Relaxed structures from a DFT study of an adlayer of CHC on Si/Ti-terminated Ti5Si3(0001)

They can include metastable forms and reference structures, such as a clean host or a free molecule. Learned potentials proposed many of the starting structures, and made any amorphous part.

A slab (C12H6Si36Ti54, net moment 1.1 μB), relaxed in rev-vdW-DF2 with the first 48 atoms held:
108
Lattice="12.894 0 0 -6.447 11.1665 0 0 0 25" pbc="T T F"
Si 6.447 0.807 6
Si 2.525 1.458 6
Si 10.369 1.458 6
Ti 0 1.858 6
Ti 4.838 2.793 6
Ti 8.056 2.793 6
Si 0 4.529 6
Si 3.922 5.18 6
Si 8.972 5.18 6
Ti 6.447 5.58 6
Ti -1.609 6.515 6
Ti 1.609 6.515 6
Si 6.447 8.251 6
Si -2.525 8.902 6
Si 2.525 8.902 6
Ti 0 9.303 6
Ti -4.838 10.237 6
Ti 4.838 10.237 6
Ti 4.298 0 7.276
Ti 8.596 0 7.276
Ti -2.149 3.722 7.276
Ti 2.149 3.722 7.276
Ti -4.298 7.444 7.276
Ti 4.298 7.444 7.276
Ti 1.609 0.929 8.552
Ti 11.285 0.929 8.552
Ti 6.447 1.864 8.552
Si 3.922 2.264 8.552
Si 8.972 2.264 8.552
Si 0 2.915 8.552
Ti 4.838 4.651 8.552
Ti 8.056 4.651 8.552
Ti 0 5.586 8.552
Si -2.525 5.987 8.552
Si 2.525 5.987 8.552
Si 6.447 6.637 8.552
Ti -1.609 8.373 8.552
Ti 1.609 8.373 8.552
Ti 6.447 9.308 8.552
Si -3.922 9.709 8.552
Si 3.922 9.709 8.552
Si 0 10.36 8.552
Ti 4.298 0 9.829
Ti 8.596 0 9.829
Ti -2.149 3.722 9.829
Ti 2.149 3.722 9.829
Ti -4.298 7.444 9.829
Ti 4.298 7.444 9.829
Ti 4.879 2.784 11.017
Ti 6.471 5.562 11.028
Ti -1.555 6.524 11.004
Si -2.506 8.893 11.035
Ti 0.05 9.269 11.026
Ti 4.872 10.238 11.03
Si 6.436 0.753 11.145
Si 2.564 1.491 11.135
Si 10.382 1.457 11.088
Ti 0.038 1.86 11.08
Ti 8.034 2.819 11.125
Si 0.013 4.5 11.096
Si 3.949 5.156 11.096
Si 9.033 5.234 11.128
Si 6.438 8.207 11.136
Ti -4.857 10.247 11.122
Ti 1.641 6.494 11.164
Si 2.583 8.91 11.173
Ti 8.597 0.071 12.533
Ti 10.745 3.716 12.469
Ti 2.171 3.81 12.528
Ti -4.211 7.618 12.499
Ti -2.311 11.051 12.451
Ti 4.281 7.295 12.579
Si 6.615 6.681 13.436
Si -0.189 10.375 13.395
Ti 11.45 0.767 13.533
Si 4.065 2.149 13.494
Si -0.087 2.954 13.539
Ti 8.102 4.593 13.5
Ti -0.088 5.718 13.453
Si -2.614 5.956 13.478
Ti 6.447 9.42 13.483
Si 3.926 9.585 13.505
Ti 6.598 1.818 13.583
Ti 5.241 4.495 13.62
Ti -1.569 8.248 13.555
Ti 1.472 8.519 13.63
Ti 1.635 1.026 13.651
Si 9.089 2.304 13.684
Si 2.292 6.149 13.788
Si -3.961 9.763 13.888
C 2.64 2.756 14.343
C 3.978 6.009 14.316
C 2.486 10.175 14.374
C 1.244 10.804 14.566
C 12.85 0.002 14.672
C 1.398 3.273 14.67
C 6.638 3.606 14.702
C 5.165 6.637 14.66
C -0.188 7.472 14.676
C 7.845 2.981 15.034
C 1.01 6.862 15.059
C -5.315 10.534 15.092
H 7.427 0.094 15.538
H 1.19 3.759 15.637
H 5.372 7.086 15.643
H 8.203 2.798 16.058
H 1.319 6.672 16.098
H -5.061 10.355 16.147

A slab (C12H6Si36Ti54, net moment 1.1 μB), relaxed in rev-vdW-DF2 with the first 48 atoms held:
108
Lattice="12.894 0 0 -6.447 11.1665 0 0 0 25" pbc="T T F"
Si 6.447 0.807 6
Si 2.525 1.458 6
Si 10.369 1.458 6
Ti 0 1.858 6
Ti 4.838 2.793 6
Ti 8.056 2.793 6
Si 0 4.529 6
Si 3.922 5.18 6
Si 8.972 5.18 6
Ti 6.447 5.58 6
Ti -1.609 6.515 6
Ti 1.609 6.515 6
Si 6.447 8.251 6
Si -2.525 8.902 6
Si 2.525 8.902 6
Ti 0 9.303 6
Ti -4.838 10.237 6
Ti 4.838 10.237 6
Ti 4.298 0 7.276
Ti 8.596 0 7.276
Ti -2.149 3.722 7.276
Ti 2.149 3.722 7.276
Ti -4.298 7.444 7.276
Ti 4.298 7.444 7.276
Ti 1.609 0.929 8.552
Ti 11.285 0.929 8.552
Ti 6.447 1.864 8.552
Si 3.922 2.264 8.552
Si 8.972 2.264 8.552
Si 0 2.915 8.552
Ti 4.838 4.651 8.552
Ti 8.056 4.651 8.552
Ti 0 5.586 8.552
Si -2.525 5.987 8.552
Si 2.525 5.987 8.552
Si 6.447 6.637 8.552
Ti -1.609 8.373 8.552
Ti 1.609 8.373 8.552
Ti 6.447 9.308 8.552
Si -3.922 9.709 8.552
Si 3.922 9.709 8.552
Si 0 10.36 8.552
Ti 4.298 0 9.829
Ti 8.596 0 9.829
Ti -2.149 3.722 9.829
Ti 2.149 3.722 9.829
Ti -4.298 7.444 9.829
Ti 4.298 7.444 9.829
Ti 4.881 2.799 11.014
Ti -1.567 6.52 11.016
Ti 4.881 10.243 11.015
Si 6.448 0.778 11.108
Si 10.386 1.444 11.077
Ti 0.045 1.856 11.079
Ti 8.048 2.814 11.097
Si 0.001 4.501 11.108
Si 3.939 5.166 11.077
Ti 6.491 5.578 11.079
Ti 1.602 6.536 11.098
Si 6.447 8.223 11.109
Si -2.508 8.888 11.077
Ti 0.045 9.3 11.079
Ti -4.846 10.259 11.099
Si 2.575 1.497 11.157
Si 9.022 5.219 11.157
Si 2.575 8.941 11.156
Ti 10.687 3.621 12.447
Ti 4.239 7.344 12.448
Ti -2.207 11.064 12.447
Ti 8.6 0.154 12.542
Ti 2.153 3.877 12.543
Ti -4.294 7.598 12.543
Si 3.991 2.107 13.439
Si -2.457 5.83 13.444
Si 3.992 9.555 13.444
Ti 6.491 1.994 13.464
Si -0.104 2.955 13.498
Ti 0.043 5.72 13.463
Si 6.339 6.673 13.497
Ti 6.492 9.439 13.466
Si -0.107 10.396 13.497
Ti 11.363 0.759 13.63
Ti 4.91 4.478 13.633
Ti -1.537 8.201 13.634
Ti 1.604 1.098 13.661
Ti 8.05 4.817 13.659
Ti 1.603 8.539 13.659
Si 8.949 2.428 13.764
Si 2.501 6.151 13.765
Si -3.945 9.873 13.766
C 2.682 2.868 14.348
C -3.771 6.585 14.349
C 2.674 10.304 14.348
C 12.845 0.008 14.671
C 1.373 3.24 14.655
C 6.395 3.727 14.67
C 7.815 6.966 14.652
C -0.051 7.451 14.671
C 1.368 10.69 14.653
C 7.608 3.12 15.04
C 1.162 6.843 15.041
C -5.283 10.565 15.041
H 7.561 0.003 15.611
H 1.115 3.718 15.612
H 7.559 7.446 15.61
H 7.91 2.938 16.083
H 1.464 6.662 16.084
H -4.981 10.387 16.084

A slab (C12H6Si36Ti54, net moment 1.2 μB), relaxed in rev-vdW-DF2 with the first 48 atoms held:
108
Lattice="12.894 0 0 -6.447 11.1665 0 0 0 25" pbc="T T F"
Si 6.447 0.807 6
Si 2.525 1.458 6
Si 10.369 1.458 6
Ti 0 1.858 6
Ti 4.838 2.793 6
Ti 8.056 2.793 6
Si 0 4.529 6
Si 3.922 5.18 6
Si 8.972 5.18 6
Ti 6.447 5.58 6
Ti -1.609 6.515 6
Ti 1.609 6.515 6
Si 6.447 8.251 6
Si -2.525 8.902 6
Si 2.525 8.902 6
Ti 0 9.303 6
Ti -4.838 10.237 6
Ti 4.838 10.237 6
Ti 4.298 0 7.276
Ti 8.596 0 7.276
Ti -2.149 3.722 7.276
Ti 2.149 3.722 7.276
Ti -4.298 7.444 7.276
Ti 4.298 7.444 7.276
Ti 1.609 0.929 8.552
Ti 11.285 0.929 8.552
Ti 6.447 1.864 8.552
Si 3.922 2.264 8.552
Si 8.972 2.264 8.552
Si 0 2.915 8.552
Ti 4.838 4.651 8.552
Ti 8.056 4.651 8.552
Ti 0 5.586 8.552
Si -2.525 5.987 8.552
Si 2.525 5.987 8.552
Si 6.447 6.637 8.552
Ti -1.609 8.373 8.552
Ti 1.609 8.373 8.552
Ti 6.447 9.308 8.552
Si -3.922 9.709 8.552
Si 3.922 9.709 8.552
Si 0 10.36 8.552
Ti 4.298 0 9.829
Ti 8.596 0 9.829
Ti -2.149 3.722 9.829
Ti 2.149 3.722 9.829
Ti -4.298 7.444 9.829
Ti 4.298 7.444 9.829
Si 10.388 1.445 11.025
Ti 4.889 2.783 11.012
Ti -1.559 6.509 11.004
Ti 0.026 9.225 10.984
Ti 4.879 10.241 11
Si 2.577 1.501 11.148
Ti 0.051 1.854 11.059
Ti 8.03 2.798 11.149
Si 0.021 4.493 11.119
Si 3.962 5.176 11.084
Ti 6.501 5.588 11.082
Ti 1.622 6.539 11.109
Si 6.443 8.225 11.112
Si -2.521 8.87 11.07
Ti -4.856 10.262 11.106
Si 6.435 0.735 11.198
Si 9.021 5.205 11.162
Si 2.567 8.955 11.198
Ti 10.692 3.575 12.428
Ti -2.291 11.028 12.438
Ti 8.653 0.124 12.521
Ti 4.262 7.385 12.508
Ti -4.293 7.599 12.532
Ti 2.22 3.873 12.564
Si -2.441 5.774 13.384
Si -0.218 10.288 13.409
Ti 11.467 0.791 13.489
Si 4.037 2.085 13.464
Si -0.058 2.996 13.459
Ti 0.058 5.722 13.457
Si 6.39 6.667 13.519
Ti 6.407 9.435 13.481
Si 3.883 9.645 13.484
Ti 5.104 4.417 13.563
Ti 1.607 1.075 13.656
Ti 8.066 4.775 13.672
Ti -1.617 8.133 13.705
Ti 1.56 8.573 13.703
Ti 6.567 1.69 13.759
Si 9.024 2.366 13.822
Si 2.508 6.168 13.767
Si -3.99 9.839 13.809
C -3.648 6.663 14.326
C 2.685 2.802 14.358
C 1.188 10.968 14.385
C 12.836 0.02 14.651
C 1.395 3.216 14.662
C 6.514 3.626 14.672
C 7.91 6.849 14.681
C -0.059 7.438 14.682
C 2.393 10.309 14.724
C 1.165 6.836 15.04
C 7.735 3.057 15.102
C -5.316 10.547 15.054
H 1.136 3.686 15.623
H 7.63 7.338 15.626
H 2.976 10.623 15.602
H 1.466 6.641 16.08
H -5.049 10.377 16.108
H 8.03 2.972 16.158

A slab (C12H6Si36Ti54, net moment 1.3 μB), relaxed in rev-vdW-DF2 with the first 48 atoms held:
108
Lattice="12.894 0 0 -6.447 11.1665 0 0 0 25" pbc="T T F"
Si 6.447 0.807 6
Si 2.525 1.458 6
Si 10.369 1.458 6
Ti 0 1.858 6
Ti 4.838 2.793 6
Ti 8.056 2.793 6
Si 0 4.529 6
Si 3.922 5.18 6
Si 8.972 5.18 6
Ti 6.447 5.58 6
Ti -1.609 6.515 6
Ti 1.609 6.515 6
Si 6.447 8.251 6
Si -2.525 8.902 6
Si 2.525 8.902 6
Ti 0 9.303 6
Ti -4.838 10.237 6
Ti 4.838 10.237 6
Ti 4.298 0 7.276
Ti 8.596 0 7.276
Ti -2.149 3.722 7.276
Ti 2.149 3.722 7.276
Ti -4.298 7.444 7.276
Ti 4.298 7.444 7.276
Ti 1.609 0.929 8.552
Ti 11.285 0.929 8.552
Ti 6.447 1.864 8.552
Si 3.922 2.264 8.552
Si 8.972 2.264 8.552
Si 0 2.915 8.552
Ti 4.838 4.651 8.552
Ti 8.056 4.651 8.552
Ti 0 5.586 8.552
Si -2.525 5.987 8.552
Si 2.525 5.987 8.552
Si 6.447 6.637 8.552
Ti -1.609 8.373 8.552
Ti 1.609 8.373 8.552
Ti 6.447 9.308 8.552
Si -3.922 9.709 8.552
Si 3.922 9.709 8.552
Si 0 10.36 8.552
Ti 4.298 0 9.829
Ti 8.596 0 9.829
Ti -2.149 3.722 9.829
Ti 2.149 3.722 9.829
Ti -4.298 7.444 9.829
Ti 4.298 7.444 9.829
Ti 4.866 2.813 11.035
Ti 7.986 2.827 10.956
Ti 1.612 6.51 11.046
Ti -4.885 10.281 11
Si 6.439 0.785 11.146
Si 2.554 1.476 11.081
Ti -0.012 1.878 11.129
Si -0.011 4.542 11.066
Si 3.907 5.211 11.104
Si 8.988 5.165 11.145
Ti 6.44 5.583 11.134
Ti -1.617 6.548 11.115
Si 6.445 8.267 11.113
Si -2.602 8.929 11.105
Ti -0.037 9.308 11.08
Ti 4.82 10.28 11.067
Si 10.314 1.511 11.184
Si 2.541 8.883 11.15
Ti 2.105 3.781 12.432
Ti 2.179 11.102 12.434
Ti -2.094 3.784 12.544
Ti 8.545 7.35 12.521
Ti 4.402 7.463 12.546
Ti -2.169 11.123 12.546
Si 3.772 2.296 13.295
Ti 1.499 0.809 13.405
Si 8.767 2.14 13.365
Ti 0.053 5.674 13.53
Ti -1.587 8.409 13.47
Si -3.953 9.611 13.473
Ti 4.797 4.676 13.559
Ti 1.401 8.267 13.556
Ti 6.397 9.585 13.646
Si 3.846 9.697 13.609
Si 0.133 10.418 13.626
Ti 6.245 2.059 13.707
Ti 8.174 4.558 13.742
Si -2.512 6.05 13.741
Si 2.603 6.089 13.696
Ti 11.116 1.1 13.77
Si 0.095 2.951 13.752
Si 6.48 6.604 13.807
C 1.382 4.44 14.347
C 5.322 0.183 14.421
C 10.058 2.964 14.398
C 2.804 4.316 14.526
C -0.056 0.123 14.638
C 4.298 1.08 14.647
C 6.39 3.763 14.689
C -0.044 7.525 14.66
C 10.037 4.294 14.84
C 0.083 1.48 15.024
C -1.201 6.839 15.026
C 6.417 5.108 15.075
H 3.263 3.927 15.452
H 3.736 1.126 15.593
H -2.274 4.572 15.728
H 0.188 1.796 16.074
H 6.398 5.456 16.119
H -1.511 6.662 16.068

A slab (C16H8Si36Ti54, net moment 1.2 μB), relaxed in rev-vdW-DF2 with the first 48 atoms held:
114
Lattice="12.894 0 0 -6.447 11.1665 0 0 0 25" pbc="T T F"
Si 6.447 0.807 6
Si 2.525 1.458 6
Si 10.369 1.458 6
Ti 0 1.858 6
Ti 4.838 2.793 6
Ti 8.056 2.793 6
Si 0 4.529 6
Si 3.922 5.18 6
Si 8.972 5.18 6
Ti 6.447 5.58 6
Ti -1.609 6.515 6
Ti 1.609 6.515 6
Si 6.447 8.251 6
Si -2.525 8.902 6
Si 2.525 8.902 6
Ti 0 9.303 6
Ti -4.838 10.237 6
Ti 4.838 10.237 6
Ti 4.298 0 7.276
Ti 8.596 0 7.276
Ti -2.149 3.722 7.276
Ti 2.149 3.722 7.276
Ti -4.298 7.444 7.276
Ti 4.298 7.444 7.276
Ti 1.609 0.929 8.552
Ti 11.285 0.929 8.552
Ti 6.447 1.864 8.552
Si 3.922 2.264 8.552
Si 8.972 2.264 8.552
Si 0 2.915 8.552
Ti 4.838 4.651 8.552
Ti 8.056 4.651 8.552
Ti 0 5.586 8.552
Si -2.525 5.987 8.552
Si 2.525 5.987 8.552
Si 6.447 6.637 8.552
Ti -1.609 8.373 8.552
Ti 1.609 8.373 8.552
Ti 6.447 9.308 8.552
Si -3.922 9.709 8.552
Si 3.922 9.709 8.552
Si 0 10.36 8.552
Ti 4.298 0 9.829
Ti 8.596 0 9.829
Ti -2.149 3.722 9.829
Ti 2.149 3.722 9.829
Ti -4.298 7.444 9.829
Ti 4.298 7.444 9.829
Si 10.39 1.437 11.048
Ti 4.882 2.772 11.005
Si 3.989 5.169 11.007
Ti -1.582 6.491 11.027
Ti 0.015 9.225 10.986
Ti 4.86 10.236 11.021
Ti 0.031 1.899 11.147
Ti 8.015 2.802 11.132
Si 0.052 4.504 11.122
Si 9.023 5.197 11.14
Ti 6.514 5.573 11.058
Ti 1.619 6.536 11.113
Si 6.425 8.215 11.11
Si -2.53 8.862 11.06
Ti -4.872 10.26 11.108
Si 6.428 0.727 11.2
Si 2.564 1.51 11.152
Si 2.555 8.949 11.212
Ti 10.707 3.59 12.395
Ti -2.327 11.022 12.414
Ti 8.648 0.093 12.511
Ti -4.298 7.609 12.508
Ti 4.229 7.306 12.562
Ti 2.472 4.024 12.79
Ti 5.363 4.293 13.412
Si -2.463 5.754 13.435
Si -0.278 10.295 13.398
Si 4.089 2.041 13.515
Si 0.083 3.016 13.533
Ti -0.085 5.681 13.531
Si 6.42 6.605 13.45
Ti 6.403 9.429 13.469
Si 3.857 9.625 13.51
Ti 11.469 0.888 13.551
Ti 1.628 0.993 13.611
Ti 8.12 4.759 13.65
Si 9.04 2.32 13.681
Ti -1.708 8.164 13.672
Ti 1.441 8.665 13.717
Ti 6.6 1.615 13.785
Si 2.19 6.36 13.759
Si -3.996 9.804 13.819
C 3.747 5.491 13.925
C -1.247 4.252 14.298
C -3.659 6.699 14.319
C 1.156 10.919 14.373
C 2.739 2.634 14.467
C 11.209 2.898 14.506
C 4.883 6.105 14.503
C 6.713 3.504 14.639
C 12.843 -0.001 14.653
C 7.883 6.761 14.676
C -0.2 7.531 14.725
C 2.375 10.31 14.742
C 1.496 3.066 14.81
C 7.94 2.971 15.083
C 0.992 6.925 15.123
C -5.325 10.514 15.063
H 10.894 2.557 15.512
H 4.894 6.508 15.524
H 7.559 7.221 15.625
H 2.937 10.659 15.62
H 1.209 3.481 15.788
H 8.238 2.866 16.137
H -5.054 10.339 16.115
H 1.299 6.722 16.159

A slab (C16H8Si36Ti54, net moment 1.1 μB), relaxed in rev-vdW-DF2 with the first 48 atoms held:
114
Lattice="12.894 0 0 -6.447 11.1665 0 0 0 25" pbc="T T F"
Si 6.447 0.807 6
Si 2.525 1.458 6
Si 10.369 1.458 6
Ti 0 1.858 6
Ti 4.838 2.793 6
Ti 8.056 2.793 6
Si 0 4.529 6
Si 3.922 5.18 6
Si 8.972 5.18 6
Ti 6.447 5.58 6
Ti -1.609 6.515 6
Ti 1.609 6.515 6
Si 6.447 8.251 6
Si -2.525 8.902 6
Si 2.525 8.902 6
Ti 0 9.303 6
Ti -4.838 10.237 6
Ti 4.838 10.237 6
Ti 4.298 0 7.276
Ti 8.596 0 7.276
Ti -2.149 3.722 7.276
Ti 2.149 3.722 7.276
Ti -4.298 7.444 7.276
Ti 4.298 7.444 7.276
Ti 1.609 0.929 8.552
Ti 11.285 0.929 8.552
Ti 6.447 1.864 8.552
Si 3.922 2.264 8.552
Si 8.972 2.264 8.552
Si 0 2.915 8.552
Ti 4.838 4.651 8.552
Ti 8.056 4.651 8.552
Ti 0 5.586 8.552
Si -2.525 5.987 8.552
Si 2.525 5.987 8.552
Si 6.447 6.637 8.552
Ti -1.609 8.373 8.552
Ti 1.609 8.373 8.552
Ti 6.447 9.308 8.552
Si -3.922 9.709 8.552
Si 3.922 9.709 8.552
Si 0 10.36 8.552
Ti 4.298 0 9.829
Ti 8.596 0 9.829
Ti -2.149 3.722 9.829
Ti 2.149 3.722 9.829
Ti -4.298 7.444 9.829
Ti 4.298 7.444 9.829
Ti 4.885 2.77 11.009
Si 3.987 5.165 11.004
Ti -1.581 6.498 11.032
Ti 0.025 9.263 11.028
Ti 4.848 10.237 11.044
Si 10.38 1.435 11.071
Ti 8.006 2.814 11.11
Si 0.052 4.502 11.122
Si 9.023 5.204 11.14
Ti 6.51 5.588 11.057
Ti 1.618 6.522 11.109
Si 6.419 8.222 11.108
Si -2.526 8.868 11.067
Ti -4.869 10.262 11.108
Si 6.431 0.739 11.154
Si 2.565 1.511 11.152
Ti 0.026 1.896 11.157
Si 2.555 8.926 11.17
Ti 10.725 3.607 12.393
Ti -2.297 11.038 12.414
Ti 8.611 0.083 12.531
Ti -4.307 7.609 12.501
Ti 4.201 7.294 12.552
Ti 2.462 4.016 12.775
Ti 5.347 4.308 13.405
Si -2.479 5.761 13.441
Si 6.403 6.616 13.447
Si -0.258 10.296 13.427
Si 4.096 2.052 13.516
Si 0.083 3.017 13.543
Ti -0.108 5.684 13.521
Ti 6.436 9.437 13.458
Ti 11.467 0.891 13.581
Ti 1.633 0.996 13.606
Si 9.024 2.355 13.614
Ti 8.11 4.78 13.646
Si 3.915 9.601 13.57
Ti 6.604 1.701 13.656
Ti -1.736 8.169 13.687
Ti 1.45 8.585 13.662
Si 2.167 6.313 13.789
Si -3.979 9.813 13.804
C 3.739 5.484 13.935
C -1.243 4.249 14.309
C -3.675 6.712 14.322
C 2.453 10.22 14.399
C 2.74 2.632 14.463
C 11.207 2.901 14.515
C 4.866 6.124 14.502
C 1.208 10.874 14.525
C 12.858 0.002 14.659
C 6.68 3.532 14.652
C 7.864 6.785 14.67
C -0.232 7.519 14.742
C 1.501 3.065 14.811
C 7.913 2.986 15.04
C 0.953 6.914 15.139
C -5.307 10.52 15.06
H 7.389 0.19 15.491
H 10.851 2.562 15.509
H 4.867 6.545 15.515
H 7.54 7.247 15.618
H 1.22 3.486 15.789
H 8.227 2.808 16.081
H -5.027 10.339 16.108
H 1.267 6.712 16.174

A slab (C16H8Si36Ti54, net moment 1 μB), relaxed in rev-vdW-DF2 with the first 48 atoms held:
114
Lattice="12.894 0 0 -6.447 11.1665 0 0 0 25" pbc="T T F"
Si 6.447 0.807 6
Si 2.525 1.458 6
Si 10.369 1.458 6
Ti 0 1.858 6
Ti 4.838 2.793 6
Ti 8.056 2.793 6
Si 0 4.529 6
Si 3.922 5.18 6
Si 8.972 5.18 6
Ti 6.447 5.58 6
Ti -1.609 6.515 6
Ti 1.609 6.515 6
Si 6.447 8.251 6
Si -2.525 8.902 6
Si 2.525 8.902 6
Ti 0 9.303 6
Ti -4.838 10.237 6
Ti 4.838 10.237 6
Ti 4.298 0 7.276
Ti 8.596 0 7.276
Ti -2.149 3.722 7.276
Ti 2.149 3.722 7.276
Ti -4.298 7.444 7.276
Ti 4.298 7.444 7.276
Ti 1.609 0.929 8.552
Ti 11.285 0.929 8.552
Ti 6.447 1.864 8.552
Si 3.922 2.264 8.552
Si 8.972 2.264 8.552
Si 0 2.915 8.552
Ti 4.838 4.651 8.552
Ti 8.056 4.651 8.552
Ti 0 5.586 8.552
Si -2.525 5.987 8.552
Si 2.525 5.987 8.552
Si 6.447 6.637 8.552
Ti -1.609 8.373 8.552
Ti 1.609 8.373 8.552
Ti 6.447 9.308 8.552
Si -3.922 9.709 8.552
Si 3.922 9.709 8.552
Si 0 10.36 8.552
Ti 4.298 0 9.829
Ti 8.596 0 9.829
Ti -2.149 3.722 9.829
Ti 2.149 3.722 9.829
Ti -4.298 7.444 9.829
Ti 4.298 7.444 9.829
Ti 1.511 6.593 10.922
Si 6.472 0.883 11.002
Ti 8.068 2.858 11.024
Ti -4.855 10.244 11.024
Si 10.314 1.462 11.096
Ti 0.014 1.857 11.107
Ti 4.816 2.838 11.072
Si 0.002 4.525 11.066
Si 8.963 5.224 11.09
Ti 6.406 5.543 11.13
Si 6.451 8.239 11.051
Ti 0.008 9.306 11.146
Ti 4.836 10.247 11.117
Si 2.583 1.431 11.211
Si 3.824 5.223 11.177
Ti -1.663 6.498 11.153
Si -2.539 8.925 11.153
Si 2.539 8.943 11.196
Ti -2.119 3.721 12.348
Ti 4.624 0.018 12.542
Ti 2.021 3.635 12.516
Ti 4.334 7.514 12.487
Ti 8.539 7.466 12.513
Ti 8.298 0.161 12.765
Si 2.442 5.869 13.202
Ti 6.508 2.52 13.441
Ti 6.521 9.473 13.416
Ti 11.271 0.835 13.459
Si 4.036 2.252 13.545
Si -0.171 2.889 13.545
Ti -0.031 5.707 13.529
Si -3.781 9.932 13.471
Ti 8.095 4.831 13.603
Si -2.489 5.9 13.583
Si 9.086 2.429 13.681
Ti 4.716 4.872 13.717
Si 6.404 6.767 13.662
Ti 1.774 8.137 13.711
Ti -1.691 8.22 13.66
Si 3.893 9.737 13.668
Ti 1.416 0.973 13.782
Si 0.076 9.883 13.832
C 6.463 0.52 13.97
C 9.898 4.118 14.276
C -3.749 8.392 14.334
C 2.576 2.663 14.443
C 3.591 6.673 14.376
C 5.259 1.066 14.492
C -1.543 4.331 14.484
C 12.821 0.017 14.693
C 1.323 3.213 14.668
C 6.427 4.077 14.663
C -3.474 7.08 14.687
C 0.035 7.246 14.715
C 3.595 7.988 14.832
C 5.238 10.452 15.007
C 6.441 5.423 15.058
C 0.038 8.558 15.184
H 4.857 0.806 15.479
H -1.155 4.127 15.498
H 1.071 3.721 15.614
H -3.783 6.634 15.645
H 4.197 8.264 15.705
H 4.897 10.212 16.026
H 6.498 5.777 16.098
H 0.034 8.873 16.237

A slab (C16H8Si36Ti54, net moment 1 μB), relaxed in rev-vdW-DF2 with the first 48 atoms held:
114
Lattice="12.894 0 0 -6.447 11.1665 0 0 0 25" pbc="T T F"
Si 6.447 0.807 6
Si 2.525 1.458 6
Si 10.369 1.458 6
Ti 0 1.858 6
Ti 4.838 2.793 6
Ti 8.056 2.793 6
Si 0 4.529 6
Si 3.922 5.18 6
Si 8.972 5.18 6
Ti 6.447 5.58 6
Ti -1.609 6.515 6
Ti 1.609 6.515 6
Si 6.447 8.251 6
Si -2.525 8.902 6
Si 2.525 8.902 6
Ti 0 9.303 6
Ti -4.838 10.237 6
Ti 4.838 10.237 6
Ti 4.298 0 7.276
Ti 8.596 0 7.276
Ti -2.149 3.722 7.276
Ti 2.149 3.722 7.276
Ti -4.298 7.444 7.276
Ti 4.298 7.444 7.276
Ti 1.609 0.929 8.552
Ti 11.285 0.929 8.552
Ti 6.447 1.864 8.552
Si 3.922 2.264 8.552
Si 8.972 2.264 8.552
Si 0 2.915 8.552
Ti 4.838 4.651 8.552
Ti 8.056 4.651 8.552
Ti 0 5.586 8.552
Si -2.525 5.987 8.552
Si 2.525 5.987 8.552
Si 6.447 6.637 8.552
Ti -1.609 8.373 8.552
Ti 1.609 8.373 8.552
Ti 6.447 9.308 8.552
Si -3.922 9.709 8.552
Si 3.922 9.709 8.552
Si 0 10.36 8.552
Ti 4.298 0 9.829
Ti 8.596 0 9.829
Ti -2.149 3.722 9.829
Ti 2.149 3.722 9.829
Ti -4.298 7.444 9.829
Ti 4.298 7.444 9.829
Ti 1.5 6.571 10.905
Ti 8.03 2.858 10.97
Ti -4.88 10.262 10.979
Si 6.507 0.852 11.135
Ti 0.012 1.851 11.075
Ti 4.826 2.832 11.09
Si -0.001 4.522 11.085
Si 8.948 5.225 11.072
Ti 6.392 5.58 11.085
Ti -1.665 6.508 11.12
Si 6.431 8.261 11.071
Si 2.538 8.89 11.131
Si 2.576 1.44 11.153
Si 10.321 1.481 11.159
Si 3.824 5.211 11.176
Si -2.576 8.928 11.186
Ti -0.014 9.291 11.17
Ti 4.825 10.26 11.15
Ti -2.098 3.8 12.401
Ti 2.087 3.602 12.527
Ti 4.34 7.469 12.515
Ti 8.438 7.471 12.482
Ti -1.878 11.152 12.485
Ti 2.091 11.035 12.587
Si 2.363 5.882 13.201
Si -3.82 9.987 13.337
Si 9.071 2.498 13.399
Si -0.154 2.889 13.487
Ti 7.9 4.628 13.476
Ti -0.182 5.855 13.513
Si -2.691 6.05 13.508
Si 4.028 2.119 13.625
Ti 6.657 9.363 13.627
Ti 11.086 0.893 13.661
Ti 4.61 4.736 13.718
Si 6.359 6.569 13.695
Ti 1.73 8.227 13.708
Si 4.01 9.646 13.733
Ti 1.366 0.955 13.786
Ti -1.778 8.372 13.779
Ti 6.661 1.948 13.858
Si 0.042 10.288 13.924
C 9.731 4.318 14.275
C -4.284 8.514 14.341
C 8.939 0.993 14.388
C 2.584 2.727 14.432
C 3.546 6.608 14.391
C -1.778 4.6 14.515
C -0.041 7.456 14.633
C 12.772 0.015 14.692
C 1.291 3.137 14.701
C 6.357 3.742 14.681
C -3.482 7.45 14.757
C 3.562 7.923 14.849
C 7.788 0.363 14.902
C 6.35 5.106 15.037
C 0.03 8.771 15.123
C 5.23 10.398 15.073
H -1.317 4.448 15.508
H 1.021 3.643 15.642
H -3.765 6.813 15.609
H 4.161 8.179 15.733
H 1.445 10.925 15.816
H 6.391 5.48 16.07
H 4.944 10.191 16.116
H 0.048 9.017 16.198
